Relaxed structures from a DFT study of the aqueous equilibrium [Zn(H2O)6]²⁺ + C3H6NO2⁻ ⇌ [Zn(C3H6NO2)(H2O)4]⁺ + 2 H2O; ligand, in any protonation state: β-alaninate

They can include metastable forms and fragments. Learned potentials proposed many of the starting structures.

A dissolved species (3 C, 14 H, 1 N, 6 O and 1 Zn atoms, charge +1, singlet), relaxed in B3LYP-D4 in a continuum of water:
25
pbc="F F F"
Zn 0.243 -0.508 0.51
N -1.467 0.228 -0.433
C -1.268 1.582 -0.998
C -0.112 1.629 -1.995
C 1.299 1.554 -1.413
O 1.502 0.844 -0.364
O 2.216 2.174 -1.991
H -1.762 -0.412 -1.176
H -2.239 0.247 0.239
H -1.083 2.272 -0.162
H -2.187 1.918 -1.505
H -0.211 0.794 -2.714
H -0.184 2.552 -2.586
O -0.814 -1.994 1.715
O -0.06 0.783 2.259
O 2.005 -1.364 1.422
O 0.561 -2.036 -1.032
H 1.134 -2.765 -0.743
H -0.909 -2.848 1.262
H 0.109 0.344 3.108
H 1.902 -1.598 2.359
H -0.245 -2.463 -1.364
H 0.526 1.557 2.255
H -1.718 -1.735 1.958
H 2.761 -0.756 1.391

A dissolved species (3 C, 16 H, 1 N, 7 O and 1 Zn atoms, charge +1, singlet), relaxed in B3LYP-D4 in a continuum of water:
28
pbc="F F F"
Zn -0.906 0.337 0.311
N 0.901 0.991 -0.558
C 1.723 0.162 -1.48
C 2.737 -0.712 -0.74
C 2.081 -1.733 0.186
O 2.221 -1.593 1.435
O 1.375 -2.641 -0.348
H 1.501 1.37 0.181
H 0.577 1.814 -1.074
H 2.275 0.821 -2.168
H 1.047 -0.456 -2.087
H 3.323 -1.255 -1.499
H 3.426 -0.076 -0.165
O -1.06 -1.571 -0.615
O -2.838 -0.111 1.204
O -1.198 2.269 1.292
O -0.072 -0.349 2.155
O -1.997 1.236 -1.366
H -0.672 -0.944 2.631
H -1.064 3.043 0.722
H -0.204 -2.074 -0.552
H -1.881 0.74 -2.193
H -3.444 -0.618 0.639
H -0.601 2.401 2.047
H -1.732 -2.14 -0.207
H 0.768 -0.86 2.021
H -2.957 1.263 -1.223
H -3.328 0.69 1.45

A dissolved species (3 C, 12 H, 1 N, 5 O and 1 Zn atoms, charge +1, singlet), relaxed in B3LYP-D4 in a continuum of water:
22
pbc="F F F"
Zn 0.185 0.228 -0.816
N -0.259 -1.384 0.418
C -0.101 -1.041 1.851
C -1.006 0.117 2.268
C -0.636 1.505 1.751
O -0.126 1.622 0.573
O -0.862 2.494 2.472
H 0.345 -2.177 0.185
H -1.216 -1.706 0.247
H 0.955 -0.789 2.025
H -0.34 -1.917 2.474
H -1.042 0.165 3.365
H -2.039 -0.086 1.932
O -1.242 -0.296 -2.257
O 2.169 -0.381 -1.124
O 0.601 1.86 -2.152
H -1.143 0.115 -3.131
H -1.381 -1.243 -2.421
H 2.341 -1.338 -1.128
H 2.611 -0.029 -1.915
H 1.012 2.618 -1.706
H 1.174 1.664 -2.911

A dissolved species (3 C, 16 H, 1 N, 7 O and 1 Zn atoms, charge +1, singlet), relaxed in B3LYP-D4 in a continuum of water:
28
pbc="F F F"
Zn 0.036 0.581 -1.267
N 1.237 -0.476 2.187
C 0.013 -0.927 2.908
C -0.898 -1.794 2.035
C -1.36 -1.031 0.801
O -0.648 -1.149 -0.248
O -2.361 -0.274 0.895
H 1.714 -1.266 1.736
H 1.043 0.303 1.415
H -0.511 -0.023 3.251
H 0.328 -1.499 3.792
H -0.36 -2.704 1.731
H -1.765 -2.08 2.646
O -1.967 1.396 -1.116
O 0.567 2.294 -2.528
O -0.595 -0.298 -3.165
O 1.903 -0.464 -1.727
O 0.857 1.359 0.371
H 2.144 -0.465 -2.667
H 0.306 2.068 0.731
H 0.704 2.069 -3.462
H -1.977 2.315 -0.806
H -1.53 -0.101 -3.341
H 1.39 2.724 -2.246
H 1.906 -0.071 2.851
H -2.294 0.841 -0.348
H 2.66 -0.06 -1.273
H -0.542 -1.267 -3.156

A dissolved species (3 C, 14 H, 1 N, 6 O and 1 Zn atoms, charge +1, singlet), relaxed in B3LYP-D4 in a continuum of water:
25
pbc="F F F"
Zn 0.245 -0.522 0.515
N -1.466 0.225 -0.417
C -1.262 1.579 -0.983
C -0.112 1.619 -1.987
C 1.302 1.539 -1.412
O 1.508 0.823 -0.367
O 2.218 2.159 -1.992
H -1.768 -0.412 -1.159
H -2.234 0.248 0.258
H -1.067 2.267 -0.147
H -2.182 1.92 -1.483
H -0.22 0.785 -2.704
H -0.183 2.543 -2.578
O -0.805 -2.025 1.704
O -0.076 0.759 2.27
O 2.005 -1.368 1.439
O 0.564 -2.046 -1.028
H 1.118 -2.789 -0.738
H -0.936 -2.86 1.228
H 0.401 0.467 3.064
H 1.895 -1.615 2.372
H -0.245 -2.452 -1.377
H 0.235 1.665 2.11
H -1.693 -1.754 1.99
H 2.76 -0.757 1.422

A dissolved species (3 C, 14 H, 1 N, 6 O and 1 Zn atoms, charge +1, singlet), relaxed in B3LYP-D4 in a continuum of water:
25
pbc="F F F"
Zn 0.246 -0.51 0.509
N -1.464 0.227 -0.435
C -1.265 1.58 -1.002
C -0.103 1.629 -1.992
C 1.304 1.563 -1.399
O 1.503 0.854 -0.348
O 2.222 2.188 -1.97
H -1.757 -0.414 -1.178
H -2.236 0.246 0.236
H -1.087 2.273 -0.166
H -2.182 1.913 -1.515
H -0.194 0.791 -2.707
H -0.175 2.55 -2.587
O -0.812 -2.014 1.69
O -0.07 0.761 2.269
O 2.014 -1.363 1.418
O 0.575 -2.027 -1.039
H 1.119 -2.776 -0.745
H -1.013 -2.817 1.184
H 0.077 0.312 3.117
H 1.908 -1.61 2.351
H -0.229 -2.424 -1.409
H 0.525 1.528 2.284
H -1.668 -1.712 2.035
H 2.763 -0.746 1.399

A dissolved species with 12 outer waters (3 C, 38 H, 1 N, 18 O and 1 Zn atoms, charge +1, singlet), relaxed in B3LYP-D4 in a continuum of water:
61
pbc="F F F"
Zn 0.438 0.076 -0.703
N -1.428 0.802 -1.318
C -1.428 2.2 -1.794
C -0.471 2.418 -2.968
C 1.007 2.433 -2.607
O 1.458 1.528 -1.823
O 1.746 3.323 -3.09
H -1.775 0.197 -2.066
H -2.11 0.709 -0.561
H -1.155 2.852 -0.951
H -2.442 2.488 -2.115
H -0.623 1.62 -3.716
H -0.713 3.369 -3.46
O -0.362 -1.603 0.483
O 0.454 1.311 1.077
O 2.385 -0.714 -0.065
O 0.571 -1.364 -2.36
H 0.979 -2.178 -2.01
H 0.191 -2.378 0.239
H 1.158 0.989 1.689
H 2.55 -0.458 0.875
H -0.349 -1.633 -2.613
H 0.687 2.26 0.885
H -1.289 -1.822 0.183
H 3.104 -0.288 -0.595
O 2.494 0.177 2.505
H 3.23 0.71 2.839
H 2.222 -0.429 3.245
O 1.626 -3.277 -0.504
H 2.177 -2.494 -0.27
H 2.126 -4.062 -0.239
O 3.29 4.2 -1.02
H 3.998 3.57 -0.817
H 2.862 3.847 -1.841
O -0.852 -1.645 3.174
H -1.455 -2.382 3.356
H -0.645 -1.701 2.207
O -3.732 0.325 0.767
H -4.624 0.484 1.111
H -3.105 0.566 1.5
O -2.886 -2.047 -0.275
H -3.311 -1.242 0.112
H -3.293 -2.828 0.168
O -1.843 0.922 2.611
H -1.6 0.037 2.962
H -1.065 1.158 2.054
O 1.559 -1.465 4.426
H 1.995 -2.33 4.436
H 0.667 -1.627 4.028
O 1.093 3.881 0.606
H 1.247 4.376 1.424
H 1.92 3.999 0.072
O -2.039 -1.944 -2.867
H -2.265 -2.739 -3.372
H -2.436 -2.07 -1.97
O 4.006 0.696 -1.737
H 4.609 1.319 -1.307
H 3.148 1.185 -1.841
O -3.973 -4.287 0.921
H -3.289 -4.929 1.169
H -4.436 -4.094 1.751
